Relaxed structures from a DFT study of F on O's site in amorphous Ga-Zn oxide (Ga:Zn = 1:1)

They can include metastable forms and reference structures, such as a clean host or a free molecule. Learned potentials proposed many of the starting structures, and made any amorphous part.

A periodic cell (FGa36O89Zn36, charge +1), relaxed in r2SCAN:
162
Lattice="12.6926 0 0 0 12.6926 0 0 0 12.6926" pbc="T T T"
O 4.496 9.405 0.077
O 7.713 0.044 0.245
Zn 10.596 2.95 0.19
O 5.527 2.995 0.171
Ga 7.33 6.704 0.244
O 10.922 7.822 0.261
O 4.295 12.556 0.425
O 1.851 3.495 0.509
O 11.616 4.711 0.46
Ga 1.244 1.806 0.639
O 8.648 2.97 0.692
O 8.826 5.743 0.733
Ga 2.813 9.161 0.827
Zn 7.263 10.87 0.79
O 12.022 1.718 0.868
O 9.209 10.396 1.13
Ga 8.153 1.34 1.43
O 4.023 5.373 1.531
O 2.309 10.82 1.533
O 6.223 7.212 1.608
Ga 5.336 8.786 1.592
Ga 0.481 10.563 1.595
O 0.595 8.69 1.675
O 11.843 11.837 1.666
Ga 3.331 12.343 1.949
O 2.06 1.017 2.121
Ga 5.701 2.977 2.054
Zn 2.772 4.107 2.145
Ga 10.051 11.628 2.171
O 9.642 0.713 2.275
Zn 8.676 4.462 2.267
Zn 12.173 4.451 2.347
O 3.602 8.291 2.276
O 6.17 10.235 2.291
O 6.67 4.495 2.353
O 6.689 1.525 2.502
Ga 5.415 5.852 2.606
Zn 11.22 1.766 2.759
O 10.532 3.59 2.963
O 4.208 3.008 3.154
Ga 12.594 8.036 3.248
O 1.197 3.897 3.274
O 12.435 6.133 3.376
O 10.846 8.313 3.547
F 0.562 10.693 3.636
O 4.197 12.194 3.602
Zn 1.655 1.968 3.78
Zn 6.055 0.294 3.866
Ga 2.868 7.988 3.937
O 8.875 5.511 3.95
O 7.907 8.735 4.04
O 10.312 11.355 4.001
O 7.657 11.847 3.989
Zn 10.469 6.558 4.135
Ga 6.823 10.167 4.061
O 12.521 1.274 4.174
O 5.595 6.64 4.209
O 2.888 6.167 4.292
Ga 1.194 5.446 4.41
Zn 12.116 12.003 4.426
Zn 7.484 6.886 4.522
Zn 9.672 9.379 4.484
O 1.106 8.156 4.578
Zn 9.995 4.122 4.853
Ga 4.385 2.742 4.978
O 3.325 9.339 5.044
Ga 3.946 11.054 5.067
O 5.766 1.584 5.333
Ga 8.981 11.943 5.275
O 2.698 2.089 5.464
O 5.725 10.696 5.498
Zn 4.405 6.188 5.631
O 10.652 2.74 5.926
Zn 1.529 9.657 5.901
Ga 12.093 1.655 6.004
O 4.505 4.263 6.036
O 0.797 4.821 6.041
O 10.623 5.868 6.006
O 9.168 10.288 6.098
O 2.603 11.538 6.302
O 11.765 12.529 6.255
O 7.742 6.873 6.434
O 8.53 0.45 6.586
Zn 1.929 3.505 6.777
Zn 2.204 0.697 6.91
Ga 6.674 1.547 6.928
O 12.544 9.81 6.924
Zn 12.142 5.528 7.178
Ga 9.342 6.503 7.156
O 4.687 7.319 7.157
O 0.695 2.02 7.279
Zn 9.584 2.026 7.345
O 7.874 2.923 7.336
Zn 6.055 10.775 7.443
Ga 12.16 11.487 7.717
Zn 6.491 7.143 7.799
Ga 9.39 9.751 7.826
Ga 4.638 4.098 7.865
O 6.231 0.038 7.965
O 9.865 8.012 8.147
O 2.164 9.164 8.083
O 5.418 2.462 8.181
O 0.126 6.934 8.348
Ga 0.344 8.708 8.345
O 2.905 3.986 8.379
Ga 3.86 8.408 8.362
O 4.497 10.163 8.362
Ga 2.797 11.067 8.373
Zn 8.231 12.233 8.351
O 3.314 0.242 8.491
O 8.93 5.316 8.523
O 7.73 10.323 8.519
O 10.527 11.07 8.54
O 10.899 1.472 8.632
O 5.927 5.168 8.648
Ga 7.466 4.142 8.653
O 0.987 11.9 8.69
O 11.51 4.492 8.823
Zn 12.402 2.721 8.996
Ga 4.885 0.953 9.109
O 7.151 7.629 9.612
Ga 9.925 4.32 9.907
Zn 12.242 6.006 9.908
Zn 9.155 7.441 9.921
O 8.498 0.45 10.014
O 4.003 7.508 9.957
O 12.657 9.442 10.012
Ga 2.656 3.542 10.176
Zn 2.103 0.363 10.274
Ga 10.203 1.116 10.289
O 8.127 3.659 10.3
Zn 5.609 6.473 10.27
O 0.856 3.368 10.412
Zn 7.368 9.411 10.405
Zn 11.016 10.59 10.397
O 3.443 1.913 10.537
O 2.831 11.1 10.532
O 5.603 0.498 10.726
O 10.275 6.001 10.803
O 9.587 9.338 10.793
Zn 2.531 6.794 10.928
O 10.568 2.821 10.963
Ga 1.341 10.148 11.035
O 3.381 4.992 11.052
Ga 7.238 12.549 11.189
O 10.93 12.414 11.258
O 0.671 6.323 11.445
O 6.633 10.802 11.511
Zn 4.561 11.1 11.744
O 6.336 5.563 11.862
O 1.115 0.599 11.953
Zn 0.621 4.442 12.042
O 1.926 8.598 11.994
Zn 4.563 1.473 12.112
Zn 7.338 3.739 12.055
O 7.825 8.347 12.39
O 0.163 10.716 12.362
Zn 4.567 4.749 12.497
Zn 0.118 7.919 12.518
Ga 9.525 9.019 12.623
Ga 12.191 12.56 12.56
Ga 10.443 6.065 12.661

A periodic cell (FGa36O89Zn36, charge +1), relaxed in HSE06:
162
Lattice="12.6926 0 0 0 12.6926 0 0 0 12.6926" pbc="T T T"
O 4.492 9.401 0.085
O 5.525 2.998 0.181
Zn 10.599 2.954 0.186
Ga 7.327 6.707 0.248
O 7.711 0.045 0.25
O 10.913 7.817 0.255
O 4.28 12.557 0.419
O 1.83 3.487 0.526
O 11.611 4.719 0.459
Ga 1.232 1.8 0.651
O 8.648 2.966 0.693
O 8.822 5.744 0.726
Ga 2.811 9.166 0.827
Zn 7.268 10.866 0.788
O 12.017 1.714 0.871
O 9.212 10.394 1.129
Ga 8.151 1.342 1.43
O 4.028 5.365 1.539
O 2.304 10.818 1.532
O 6.214 7.211 1.603
Ga 5.325 8.78 1.596
Ga 0.478 10.563 1.584
O 11.834 11.828 1.642
O 0.578 8.695 1.678
Ga 3.325 12.342 1.946
O 2.065 1.02 2.124
Ga 5.705 2.982 2.059
Zn 2.777 4.093 2.143
Ga 10.051 11.633 2.161
O 9.635 0.711 2.272
Zn 8.679 4.473 2.268
Zn 12.177 4.464 2.347
O 3.592 8.291 2.27
O 6.173 10.219 2.288
O 6.672 4.495 2.355
O 6.691 1.531 2.498
Ga 5.419 5.848 2.603
Zn 11.21 1.767 2.762
O 10.542 3.595 2.961
O 4.218 3.01 3.161
O 1.202 3.902 3.282
Ga 12.592 8.042 3.253
O 12.448 6.139 3.385
O 10.852 8.306 3.57
F 0.549 10.709 3.617
O 4.199 12.184 3.59
Zn 1.648 1.966 3.789
Zn 6.052 0.305 3.864
Ga 2.861 7.996 3.93
O 8.888 5.513 3.953
O 10.296 11.365 3.991
O 7.642 11.843 3.996
O 7.894 8.739 4.052
Ga 6.811 10.166 4.06
O 12.516 1.273 4.178
O 5.599 6.621 4.206
Zn 10.486 6.552 4.156
O 2.88 6.186 4.301
Ga 1.201 5.443 4.412
Zn 12.101 12.003 4.427
Zn 7.484 6.881 4.527
Zn 9.658 9.39 4.46
O 1.109 8.181 4.565
Zn 9.995 4.113 4.851
Ga 4.381 2.744 4.983
O 3.336 9.339 5.029
Ga 3.946 11.052 5.058
O 5.765 1.594 5.333
Ga 8.966 11.936 5.273
O 2.702 2.083 5.47
O 5.718 10.693 5.495
Zn 4.404 6.188 5.629
O 10.651 2.721 5.912
Zn 1.55 9.654 5.908
Ga 12.095 1.647 6.007
O 4.493 4.262 6.042
O 0.816 4.837 6.048
O 10.625 5.859 6.019
O 9.183 10.292 6.092
O 2.618 11.533 6.3
O 11.788 12.524 6.259
O 7.75 6.86 6.435
O 8.524 0.443 6.58
Zn 1.934 3.505 6.779
Zn 2.2 0.686 6.928
Ga 6.663 1.552 6.927
O 12.56 9.802 6.924
Zn 12.156 5.538 7.181
Ga 9.344 6.496 7.161
O 4.688 7.317 7.163
O 0.692 2.026 7.274
Zn 9.577 2.017 7.324
O 7.864 2.914 7.346
Zn 6.043 10.781 7.443
Ga 12.175 11.472 7.709
Zn 6.496 7.135 7.791
Ga 9.394 9.754 7.815
Ga 4.64 4.097 7.867
O 6.229 0.045 7.961
O 9.849 8.013 8.14
O 2.174 9.159 8.081
O 5.409 2.458 8.172
Ga 0.357 8.713 8.346
O 2.914 3.982 8.385
O 0.121 6.947 8.355
Ga 3.863 8.402 8.366
O 4.495 10.155 8.368
Ga 2.804 11.063 8.372
Zn 8.215 12.241 8.351
O 3.328 0.231 8.498
O 8.932 5.306 8.518
O 7.738 10.328 8.505
O 10.547 11.053 8.529
O 10.885 1.489 8.633
O 5.931 5.158 8.648
Ga 7.47 4.14 8.654
O 1.005 11.9 8.664
O 11.507 4.502 8.832
Zn 12.393 2.732 8.993
Ga 4.888 0.959 9.111
O 7.15 7.638 9.607
Ga 9.923 4.323 9.909
Zn 12.229 6.023 9.91
Zn 9.152 7.45 9.918
O 8.507 0.431 10.023
O 3.999 7.496 9.954
O 12.67 9.457 10.003
Ga 2.653 3.534 10.175
Zn 2.12 0.352 10.29
Ga 10.202 1.118 10.284
O 8.127 3.669 10.3
Zn 5.622 6.482 10.265
O 0.858 3.362 10.412
Zn 7.379 9.428 10.393
Zn 11.014 10.59 10.388
O 3.443 1.909 10.536
O 2.826 11.093 10.536
O 5.629 0.537 10.721
O 10.265 6.003 10.803
O 9.584 9.342 10.801
Zn 2.533 6.781 10.934
O 10.554 2.821 10.961
Ga 1.344 10.14 11.041
O 3.36 4.976 11.072
O 10.942 12.421 11.246
Ga 7.24 12.556 11.197
O 0.664 6.323 11.447
O 6.628 10.812 11.505
Zn 4.558 11.092 11.757
O 6.333 5.571 11.866
O 1.111 0.601 11.963
Zn 0.628 4.441 12.039
O 1.925 8.597 12.003
Zn 4.574 1.476 12.109
Zn 7.34 3.744 12.058
O 7.831 8.341 12.391
O 0.171 10.718 12.359
Zn 4.573 4.753 12.5
Zn 0.121 7.907 12.535
Ga 9.523 9.016 12.626
Ga 12.191 12.558 12.551
Ga 10.437 6.064 12.656

A periodic cell (Ga36O90Zn36), relaxed in r2SCAN:
162
Lattice="12.6926 0 0 0 12.6926 0 0 0 12.6926" pbc="T T T"
O 4.332 9.425 0.063
O 5.581 3.021 0.195
Zn 10.623 2.971 0.187
O 10.98 7.885 0.158
O 7.647 0.036 0.254
Ga 7.363 6.756 0.344
O 1.945 3.436 0.429
O 11.609 4.774 0.423
O 4.291 12.609 0.444
O 8.661 2.995 0.682
Ga 2.567 9.2 0.727
Ga 1.137 1.833 0.77
Zn 7.272 10.803 0.759
O 8.886 5.884 0.904
O 9.235 10.423 1.119
O 12.082 2.223 1.281
Ga 8.165 1.346 1.393
O 2.216 10.945 1.385
O 4.014 5.378 1.545
Ga 5.175 8.803 1.545
O 11.943 11.743 1.473
O 6.117 7.248 1.592
O 0.641 8.836 1.588
Ga 3.302 12.372 1.951
Ga 5.749 2.999 2.075
Zn 2.791 4.059 2.112
Ga 0.578 10.633 2.141
Ga 10.157 11.667 2.072
O 9.695 0.73 2.18
O 2.028 1.032 2.198
O 3.452 8.337 2.211
O 6.121 10.204 2.238
Zn 12.129 4.226 2.284
Zn 8.671 4.497 2.332
O 6.661 4.545 2.399
O 6.744 1.549 2.531
Ga 5.384 5.886 2.635
Ga 12.538 7.869 2.921
Zn 11.102 1.81 2.984
O 4.238 2.998 3.144
O 10.393 3.625 3.099
O 1.22 3.894 3.224
O 12.315 6.008 3.197
O 10.843 8.277 3.404
O 4.157 12.131 3.607
Zn 5.992 0.288 3.824
Zn 1.574 2.011 3.837
Ga 2.832 7.899 3.875
O 0.626 10.769 3.934
O 10.305 11.425 3.934
O 8.785 5.554 4.027
Zn 10.424 6.528 4.028
O 7.929 8.76 4.018
Ga 6.767 10.13 3.999
O 7.571 11.822 4.024
O 5.533 6.743 4.217
O 12.468 1.309 4.317
Ga 1.123 5.483 4.324
O 2.895 6.094 4.307
O 1.002 7.859 4.348
Zn 9.719 9.397 4.359
Zn 7.443 6.937 4.537
Zn 12.104 12.019 4.566
Ga 4.389 2.788 4.971
Zn 9.959 4.145 4.96
O 3.077 9.312 5.002
Ga 3.851 10.972 5.074
Ga 8.947 11.898 5.242
O 5.726 1.567 5.309
Zn 1.145 9.591 5.41
O 5.629 10.52 5.447
O 2.699 2.163 5.481
Zn 4.38 6.224 5.664
O 0.671 4.672 5.876
O 10.648 2.725 6.024
O 4.581 4.294 6.038
O 10.581 5.892 5.959
O 9.321 10.267 6.048
Ga 12.095 1.635 6.162
O 2.684 11.598 6.404
O 11.872 12.481 6.419
O 7.693 6.936 6.454
O 8.512 0.397 6.575
Zn 1.881 3.575 6.812
Zn 2.339 0.788 6.874
Ga 6.636 1.515 6.896
O 12.644 9.61 6.913
Zn 12.067 5.411 7.072
Ga 9.301 6.506 7.129
O 4.631 7.308 7.234
O 7.843 2.868 7.323
O 0.744 2.014 7.38
Zn 9.551 1.965 7.391
Zn 6.061 10.705 7.355
Ga 12.228 11.273 7.747
Zn 6.457 7.138 7.838
Ga 9.42 9.716 7.789
Ga 4.65 4.095 7.867
O 6.177 12.681 7.913
O 5.359 2.415 8.131
O 0.492 6.629 8.101
O 9.898 7.977 8.114
Ga 0.445 8.41 8.251
O 4.506 10.16 8.316
Ga 2.843 11.091 8.332
Zn 8.178 12.208 8.347
O 2.918 4.011 8.389
O 7.741 10.296 8.429
O 8.943 5.264 8.454
Ga 3.901 8.406 8.509
O 3.221 0.291 8.576
Ga 7.493 4.108 8.638
O 2.18 9.127 8.631
O 10.602 10.938 8.58
O 10.877 1.434 8.682
O 5.953 5.132 8.67
O 11.488 4.449 8.765
O 0.956 11.488 8.923
Ga 4.881 0.904 9.075
Zn 12.367 2.675 9.057
O 7.203 7.629 9.611
Zn 0.158 5.557 9.679
Ga 9.95 4.37 9.917
Zn 9.216 7.447 9.911
O 12.529 8.908 9.914
O 8.449 0.453 9.984
O 4.189 7.534 10.085
Ga 2.687 3.604 10.222
Ga 10.151 1.131 10.345
O 0.85 3.637 10.326
O 8.156 3.616 10.275
Zn 5.731 6.433 10.326
Zn 7.375 9.409 10.401
Zn 11.082 10.433 10.412
Zn 2.256 0.344 10.536
Ga 1.352 10.072 10.489
O 3.392 1.97 10.642
O 2.908 11.17 10.581
O 5.604 0.582 10.71
O 9.513 9.335 10.78
O 10.092 5.986 10.86
O 10.608 2.847 10.963
Zn 2.644 6.881 11.009
O 3.486 5.036 11.051
Ga 7.208 12.555 11.188
O 0.763 6.295 11.344
O 10.733 12.499 11.438
O 6.593 10.806 11.474
O 12.657 10.602 11.679
Zn 12.643 8.086 11.825
O 1.88 8.654 11.788
Zn 4.515 11.093 11.78
O 6.442 5.565 11.931
O 0.972 0.689 12.02
Zn 7.388 3.752 12.037
Zn 4.594 1.525 12.145
Zn 0.676 4.533 12.181
Ga 12.272 12.24 12.35
Zn 4.63 4.776 12.528
O 7.794 8.425 12.491
Ga 9.529 9.036 12.621
Ga 10.449 6.118 12.662

A periodic cell (FGa36O89Zn36, charge -1), relaxed in r2SCAN:
162
Lattice="12.6926 0 0 0 12.6926 0 0 0 12.6926" pbc="T T T"
Zn 10.706 2.781 0.153
O 5.577 3.023 0.225
O 10.997 7.879 0.175
O 4.221 9.352 0.162
O 7.621 12.683 0.313
O 2.054 3.45 0.392
O 11.679 4.847 0.431
Ga 7.392 6.815 0.397
O 4.195 12.531 0.387
O 8.716 2.961 0.683
Ga 1.22 1.862 0.79
Zn 7.358 10.729 0.777
O 8.891 5.875 0.92
Ga 2.456 9.049 0.918
O 9.37 10.535 1.096
Ga 8.22 1.315 1.408
O 12.222 2.394 1.361
O 1.066 7.782 1.373
O 4.054 5.412 1.585
O 6.134 7.278 1.64
Ga 5.181 8.838 1.623
O 12.047 12.195 1.552
O 2.13 10.813 1.686
F 12.165 9.76 1.979
Ga 3.321 12.28 1.961
Ga 5.79 3.001 2.097
Zn 2.846 4.073 2.091
Ga 10.303 11.741 2.102
O 2.087 0.994 2.203
Zn 12.159 4.314 2.292
O 6.16 10.245 2.259
O 9.67 0.755 2.361
O 6.713 4.547 2.371
Zn 8.727 4.486 2.357
O 3.562 8.406 2.411
O 6.769 1.541 2.529
Ga 0.574 11.148 2.619
Ga 5.444 5.891 2.66
Ga 12.511 7.933 2.736
Zn 11.174 1.831 2.976
O 10.453 3.655 3.135
O 4.284 3.017 3.178
O 1.322 3.864 3.231
O 10.753 8.087 3.29
O 12.407 6.032 3.38
O 4.208 12.135 3.618
Zn 6.07 0.284 3.836
Zn 1.646 1.984 3.848
Ga 2.662 8.082 3.939
O 7.93 8.734 3.996
Ga 6.824 10.143 4.022
O 10.441 11.389 3.957
O 8.795 5.49 4.104
Zn 10.499 6.426 4.092
O 0.892 8.578 4.08
O 7.649 11.819 4.052
Zn 9.772 9.34 4.239
O 12.532 1.345 4.338
O 5.588 6.622 4.289
Ga 1.143 5.342 4.374
O 2.68 6.34 4.543
Zn 7.489 6.916 4.579
Zn 12.341 11.965 4.61
Ga 4.427 2.775 5.001
Zn 9.947 4.098 5.004
Ga 3.918 11.013 5.116
O 3.094 9.385 5.154
Ga 9.072 11.87 5.227
O 5.783 1.563 5.332
O 2.743 2.136 5.516
Zn 1.207 9.947 5.477
O 5.689 10.569 5.477
Zn 4.322 6.272 5.669
O 0.668 4.53 5.916
O 4.537 4.313 6.036
O 10.612 5.871 6.017
O 9.348 10.184 5.97
O 10.674 2.723 6.088
Ga 12.153 1.677 6.15
O 2.657 11.629 6.397
O 11.877 12.507 6.391
O 7.761 7.017 6.496
O 8.608 0.333 6.599
Zn 2.341 0.793 6.937
Ga 6.69 1.495 6.923
Zn 1.933 3.533 6.884
O 12.615 9.709 6.892
Zn 12.138 5.435 7.075
Ga 9.344 6.504 7.168
O 4.689 7.299 7.252
Zn 9.618 1.891 7.434
O 0.754 1.997 7.441
O 7.91 2.819 7.374
Zn 6.107 10.769 7.387
Ga 9.411 9.67 7.704
Ga 12.195 11.339 7.776
Ga 4.682 4.121 7.859
Zn 6.5 7.111 7.869
O 6.269 0.014 7.987
O 5.39 2.436 8.112
O 0.557 6.7 8.054
O 9.92 7.976 8.171
Ga 0.528 8.492 8.183
O 2.964 4.044 8.424
O 2.256 9.177 8.381
O 4.569 10.22 8.367
O 7.77 10.279 8.414
Ga 2.845 11.087 8.391
Zn 8.347 12.175 8.394
O 8.934 5.253 8.472
Ga 3.952 8.458 8.451
O 10.53 10.958 8.536
O 3.29 0.288 8.592
Ga 7.509 4.053 8.684
O 5.997 5.128 8.68
O 10.9 1.412 8.803
O 11.556 4.543 8.769
O 0.949 11.565 8.908
Ga 4.93 0.947 9.113
Zn 12.358 2.735 9.132
Zn 0.261 5.631 9.65
O 7.161 7.643 9.666
O 12.616 8.994 9.839
Ga 9.986 4.486 9.905
Zn 9.144 7.479 9.95
O 8.564 0.319 10.096
O 4.2 7.638 10.078
Zn 11.06 10.125 10.242
O 8.182 3.574 10.312
O 0.921 3.694 10.339
Ga 2.763 3.656 10.268
Zn 7.331 9.467 10.345
Zn 5.664 6.408 10.357
Zn 2.276 0.4 10.544
Ga 10.083 1.335 10.451
O 3.448 1.995 10.641
Ga 1.187 10.233 10.611
O 2.849 11.189 10.566
O 5.721 0.742 10.733
O 9.438 9.326 10.823
O 10.696 3.074 10.91
O 10.054 6.061 10.881
O 3.638 5.102 11.013
Zn 2.68 7.009 10.982
Ga 7.205 12.536 11.242
O 0.907 6.31 11.32
O 6.516 10.801 11.462
O 12.34 10.924 11.494
O 1.795 8.886 11.814
Zn 4.424 10.949 11.797
O 1.008 0.747 12.021
O 6.487 5.612 11.966
O 10.636 0.71 12.076
Zn 7.433 3.786 12.088
Zn 4.617 1.498 12.185
Zn 0.709 4.548 12.197
Zn 0.162 7.883 12.275
Ga 12.164 12.474 12.396
Zn 4.67 4.798 12.57
Ga 10.448 6.113 12.678
O 7.836 8.531 12.684
Ga 9.602 9.076 12.682

A periodic cell (FGa36O89Zn36, charge -1), relaxed in HSE06:
162
Lattice="12.6926 0 0 0 12.6926 0 0 0 12.6926" pbc="T T T"
Zn 10.701 2.771 0.146
O 5.575 3.019 0.23
O 10.992 7.87 0.171
O 4.222 9.354 0.166
O 7.62 0 0.312
O 2.042 3.438 0.401
O 11.679 4.851 0.432
Ga 7.394 6.811 0.398
O 4.183 12.536 0.39
O 8.713 2.955 0.68
Ga 1.21 1.855 0.797
Zn 7.364 10.738 0.776
O 8.889 5.87 0.91
Ga 2.46 9.055 0.925
O 9.373 10.533 1.091
Ga 8.216 1.318 1.41
O 12.215 2.391 1.36
O 1.075 7.787 1.396
O 12.04 12.18 1.539
O 4.062 5.399 1.587
O 6.134 7.277 1.633
Ga 5.185 8.835 1.617
O 2.132 10.812 1.694
F 12.167 9.752 1.968
Ga 3.313 12.283 1.963
Ga 5.792 3.005 2.096
Zn 2.85 4.059 2.087
Ga 10.3 11.743 2.097
O 2.087 0.998 2.206
O 9.67 0.755 2.348
Zn 12.159 4.321 2.292
O 6.168 10.231 2.257
O 6.714 4.546 2.37
Zn 8.728 4.499 2.363
O 3.57 8.405 2.404
O 6.771 1.549 2.527
Ga 0.57 11.138 2.616
Ga 5.449 5.888 2.652
Ga 12.523 7.94 2.76
Zn 11.166 1.84 2.976
O 10.457 3.665 3.138
O 4.293 3.018 3.181
O 1.324 3.872 3.234
O 10.776 8.098 3.325
O 12.42 6.04 3.389
O 4.211 12.131 3.61
Zn 6.069 0.298 3.839
Zn 1.633 1.988 3.852
Ga 2.67 8.086 3.926
O 7.925 8.744 4.011
Ga 6.819 10.148 4.021
O 10.415 11.397 3.952
O 8.807 5.501 4.103
Zn 10.514 6.432 4.105
O 0.914 8.607 4.078
O 7.636 11.822 4.06
Zn 9.763 9.355 4.233
O 12.523 1.355 4.345
O 5.592 6.602 4.282
Ga 1.153 5.346 4.374
O 2.678 6.353 4.539
Zn 7.487 6.918 4.582
Zn 12.314 11.976 4.6
Ga 4.421 2.78 5.001
Zn 9.948 4.1 5.006
O 3.129 9.373 5.141
Ga 3.923 11.011 5.104
Ga 9.054 11.868 5.231
O 5.781 1.579 5.334
O 2.747 2.127 5.516
Zn 1.257 9.922 5.52
O 5.688 10.577 5.474
Zn 4.323 6.273 5.663
O 0.692 4.557 5.926
O 4.524 4.31 6.043
O 10.612 5.867 6.026
O 9.35 10.195 5.976
O 10.675 2.717 6.081
Ga 12.148 1.669 6.156
O 2.654 11.611 6.381
O 11.893 12.503 6.397
O 7.766 7.003 6.496
O 8.602 0.334 6.598
Zn 2.334 0.775 6.934
Ga 6.671 1.51 6.928
Zn 1.938 3.524 6.878
O 12.627 9.7 6.894
Zn 12.145 5.442 7.078
Ga 9.347 6.505 7.17
O 4.693 7.3 7.251
Zn 9.606 1.894 7.414
O 0.752 1.997 7.434
O 7.894 2.821 7.38
Zn 6.093 10.774 7.389
Ga 9.414 9.683 7.705
Ga 12.207 11.327 7.77
Ga 4.681 4.12 7.861
Zn 6.504 7.106 7.86
O 6.261 0.024 7.981
O 5.377 2.434 8.115
O 0.549 6.707 8.067
O 9.905 7.983 8.164
Ga 0.536 8.493 8.19
O 2.968 4.037 8.425
Ga 3.953 8.45 8.449
O 2.265 9.169 8.356
O 4.564 10.211 8.371
O 7.773 10.29 8.41
Ga 2.844 11.077 8.396
Zn 8.311 12.19 8.394
O 8.936 5.253 8.468
O 10.551 10.943 8.533
O 3.297 0.272 8.581
Ga 7.512 4.062 8.682
O 5.996 5.123 8.677
O 10.882 1.427 8.798
O 11.549 4.55 8.775
O 0.959 11.559 8.895
Ga 4.919 0.948 9.113
Zn 12.345 2.743 9.123
Zn 0.255 5.632 9.655
O 7.163 7.651 9.66
O 12.636 9 9.841
Ga 9.98 4.488 9.906
Zn 9.148 7.483 9.947
O 8.552 0.329 10.097
O 4.192 7.62 10.067
Zn 11.071 10.12 10.239
Ga 2.757 3.647 10.261
O 8.175 3.589 10.307
O 0.92 3.691 10.335
Zn 7.351 9.477 10.341
Ga 10.076 1.338 10.442
Zn 5.681 6.423 10.353
Zn 2.268 0.388 10.546
O 3.441 1.985 10.627
Ga 1.19 10.225 10.629
O 2.841 11.181 10.566
O 5.713 0.729 10.726
O 9.448 9.324 10.829
O 10.678 3.074 10.906
O 10.044 6.058 10.883
O 3.619 5.084 11.025
Zn 2.684 6.989 10.991
Ga 7.202 12.542 11.246
O 0.903 6.306 11.325
O 6.528 10.806 11.465
O 12.346 10.932 11.484
O 1.795 8.884 11.832
Zn 4.423 10.954 11.808
O 1.004 0.745 12.03
O 6.483 5.618 11.967
O 10.643 0.708 12.054
Zn 7.434 3.789 12.088
Zn 4.616 1.498 12.175
Zn 0.708 4.54 12.192
Zn 0.174 7.866 12.307
Ga 12.161 12.472 12.392
Zn 4.675 4.796 12.567
Ga 10.446 6.108 12.674
O 7.848 8.517 12.68
Ga 9.604 9.07 12.685
